Relaxed structures from a DFT study of the aqueous cleavage of the Si-N bond of SiF3-N(SiH3)2 (a cluster model of silicon nitride) by NH2OH (by its O); 3 further explicit waters

They can include metastable forms and fragments. Learned potentials proposed many of the starting structures.

The reactants' complex (3 F, 15 H, 2 N, 4 O and 3 Si atoms, singlet), relaxed in B3LYP-D4 in a continuum of water:
27
pbc="F F F"
F 1.365 1.166 1.589
Si 1.699 0.117 0.442
F 3.166 -0.408 0.837
F 0.831 -1.202 0.66
N 1.778 0.741 -1.119
Si 2.727 -0.088 -2.361
Si 1.034 2.262 -1.632
O -0.87 0.889 0.066
N -1.598 -0.052 -0.719
O -1.547 -1.91 3.11
O -2.596 -2.257 0.635
O -1.741 0.762 2.581
H 2.826 -1.517 -1.987
H 4.082 0.498 -2.48
H 2.011 0.064 -3.649
H -0.237 2.045 -2.355
H 2.002 2.857 -2.59
H 0.863 3.172 -0.483
H -1.246 0.824 0.989
H -2.244 0.497 -1.297
H -0.912 -0.444 -1.372
H -1.884 -2.148 2.207
H -0.62 -2.19 3.119
H -2.286 -3.02 0.125
H -2.258 -1.455 0.137
H -2.678 0.984 2.693
H -1.667 -0.189 2.855

The products' complex (3 F, 15 H, 2 N, 4 O and 3 Si atoms, singlet), relaxed in B3LYP-D4 in a continuum of water:
27
pbc="F F F"
F -0.441 -3.684 -1.678
Si -0.462 -2.104 -1.271
F 1.215 -2.088 -1.123
F -2.143 -2.103 -1.259
N 1.343 0.817 0.514
Si 1.148 1.796 1.938
Si 2.737 0.744 -0.526
O -0.442 -1.713 0.416
N -1.615 -1.534 1.153
O -2.681 0.875 0.577
O -0.867 1.623 -1.293
O -0.454 -0.955 -2.473
H -0.296 1.882 2.266
H 1.687 3.146 1.649
H 1.858 1.254 3.129
H 2.326 0.567 -1.94
H 3.672 -0.352 -0.166
H 3.445 2.04 -0.381
H -0.078 1.502 -0.72
H -2.055 -0.574 0.954
H -1.353 -1.59 2.146
H -2.573 1.475 1.331
H -2.063 1.224 -0.121
H 0.822 -0.068 0.567
H -2.302 -2.275 0.949
H 0.432 -0.721 -2.791
H -0.859 0.817 -1.849

An intermediate (3 F, 15 H, 2 N, 4 O and 3 Si atoms, singlet), relaxed in B3LYP-D4 in a continuum of water:
27
pbc="F F F"
F -1.924 0.113 -1.657
Si -0.272 0.522 -1.583
F 1.323 1.119 -1.462
F -0.316 0.983 -3.15
N 0.202 -1.094 -1.178
Si -1.021 -2.304 -0.853
Si 1.902 -1.52 -1.166
O -0.624 1.749 -0.421
N -1.874 1.864 0.187
O 2.331 1.904 1.014
O 1.041 0.028 2.568
O -1.645 0.227 2.307
H -0.328 -3.526 -0.378
H -1.806 -2.67 -2.058
H -1.956 -1.881 0.216
H 2.58 -1.126 -2.423
H 2.636 -0.936 -0.018
H 1.992 -2.997 -1.052
H -1.887 1.244 1.062
H -2.629 1.58 -0.456
H -2.001 2.851 0.449
H 2.023 2.8 1.219
H 1.992 1.724 0.115
H 1.507 0.702 2.012
H 1.388 -0.825 2.267
H -0.66 0.115 2.397
H -1.975 -0.646 2.041

An intermediate (3 F, 15 H, 2 N, 4 O and 3 Si atoms, singlet), relaxed in B3LYP-D4 in a continuum of water:
27
pbc="F F F"
F -1.23 1.356 -2.433
Si -0.884 0.157 -1.368
F -0.235 1.351 -0.305
F -1.467 -0.989 -2.497
N -2.054 -0.329 -0.171
Si -3.105 -1.683 -0.514
Si -2.142 0.53 1.35
O 2.29 0.795 2.149
N 2.077 1.754 1.153
O 0.661 -0.523 -1.45
O 3.029 0.915 -1.278
O 1.578 -1.436 1.004
H -4.049 -1.422 -1.629
H -3.922 -1.933 0.7
H -2.356 -2.931 -0.798
H -3.257 -0.058 2.134
H -2.444 1.972 1.178
H -0.911 0.394 2.167
H 2.222 0.37 -1.433
H 2.389 2.661 1.522
H 2.609 1.514 0.268
H 0.724 -1.269 -2.066
H 3.764 0.284 -1.257
H 2.032 -0.093 1.729
H 1.075 1.806 0.89
H 2.333 -2.024 0.853
H 1.273 -1.168 0.105

An intermediate (3 F, 15 H, 2 N, 4 O and 3 Si atoms, singlet), relaxed in B3LYP-D4 in a continuum of water:
27
pbc="F F F"
F -1.438 1.675 -0.606
Si -1.417 0.636 0.647
F -2.847 -0.048 1.038
F -1.661 1.87 1.744
N -1.225 -0.821 -0.692
Si -2.705 -1.101 -1.694
Si -0.554 -2.355 0
O 2.418 0.339 -0.071
N 2.925 1.541 0.516
O 1.471 1.685 2.885
O 0.002 0.129 1.3
O 0.911 0.076 -2.397
H -3.531 -2.099 -0.985
H -2.252 -1.633 -2.997
H -3.425 0.174 -1.866
H -0.963 -3.439 -0.925
H 0.915 -2.263 0.042
H -1.161 -2.58 1.325
H 1.554 0.299 -1.687
H 2.792 2.28 -0.183
H 3.936 1.395 0.59
H 2.1 1.73 2.11
H 1.961 1.235 3.59
H 1.594 0.147 0.432
H 0.392 0.672 2.042
H 0.692 0.923 -2.814
H -0.485 -0.465 -1.347

An intermediate (3 F, 15 H, 2 N, 4 O and 3 Si atoms, singlet), relaxed in B3LYP-D4 in a continuum of water:
27
pbc="F F F"
F 1.18 1.717 0.894
Si 0.438 0.416 0.121
F -1.066 1.036 0.534
F 1.964 -0.171 -0.316
N 0.5 -0.593 1.807
Si -0.739 -1.925 1.866
Si 2.167 -1.139 2.279
O 0.419 1.419 -1.482
N 1.298 2.508 -1.769
O -2.749 -0.566 -1.874
O -0.351 -0.879 -0.695
O -1.847 1.888 -2.523
H -0.237 -3.063 1.077
H -2.058 -1.432 1.443
H -0.798 -2.319 3.295
H 3.095 0.002 2.231
H 2.048 -1.635 3.67
H 2.551 -2.25 1.391
H 0.241 -1.443 -1.211
H 2.174 2.06 -2.054
H 1.483 2.952 -0.864
H -2.308 1.02 -2.363
H -3.439 -0.573 -1.193
H -1.899 -0.74 -1.388
H 0.218 0.094 2.523
H -1.79 1.984 -3.487
H -0.496 1.631 -1.913

An intermediate (3 F, 15 H, 2 N, 4 O and 3 Si atoms, singlet), relaxed in B3LYP-D4 in a continuum of water:
27
pbc="F F F"
F 1.007 0.839 -0.277
Si 0.2 0.379 1.141
F -0.758 0.163 2.515
F 1.48 0.927 2.091
N 0.758 -1.344 1.027
Si 2.247 -1.688 0.21
Si -0.004 -2.532 2.031
O -1.322 0.069 0.171
N -1.143 -0.654 -0.999
O -0.433 2.215 1.177
O -1.321 3.126 -1.1
O -0.481 1.262 -2.963
H 2.094 -1.671 -1.272
H 3.339 -0.743 0.553
H 2.706 -3.052 0.583
H 0.486 -3.881 1.641
H 0.283 -2.373 3.482
H -1.479 -2.536 1.859
H -1.015 2.524 -1.819
H -1.124 2.368 1.842
H -2.038 -1.092 -1.254
H -0.784 2.573 0.296
H 0.464 1.334 -3.175
H -0.948 3.995 -1.315
H -0.446 -1.404 -0.839
H -0.833 -0.034 -1.786
H -0.935 1.229 -3.821

An intermediate (3 F, 15 H, 2 N, 4 O and 3 Si atoms, singlet), relaxed in B3LYP-D4 in a continuum of water:
27
pbc="F F F"
F -1.449 1 2.642
Si -0.99 0.033 1.339
F -2.602 -0.304 0.948
F -0.908 -1.36 2.3
N -0.511 -1.148 -0.259
Si 0.398 -2.638 0.204
Si -1.899 -1.464 -1.372
O -1.105 1.396 0.161
N -0.273 2.492 0.364
O 0.705 0.376 1.535
O 2.293 0.219 -0.645
O 1.264 2.392 -1.932
H 1.044 -3.134 -1.035
H 1.431 -2.346 1.21
H -0.583 -3.637 0.67
H -2.531 -0.199 -1.781
H -1.315 -2.119 -2.57
H -2.831 -2.408 -0.729
H 1.764 1.627 -1.549
H -0.827 3.315 0.638
H 0.419 2.265 1.102
H 1.071 0.086 2.381
H 0.155 -0.575 -0.796
H 1.861 0.295 0.244
H 0.26 2.676 -0.526
H 3.235 0.072 -0.475
H 1.924 3.087 -2.071
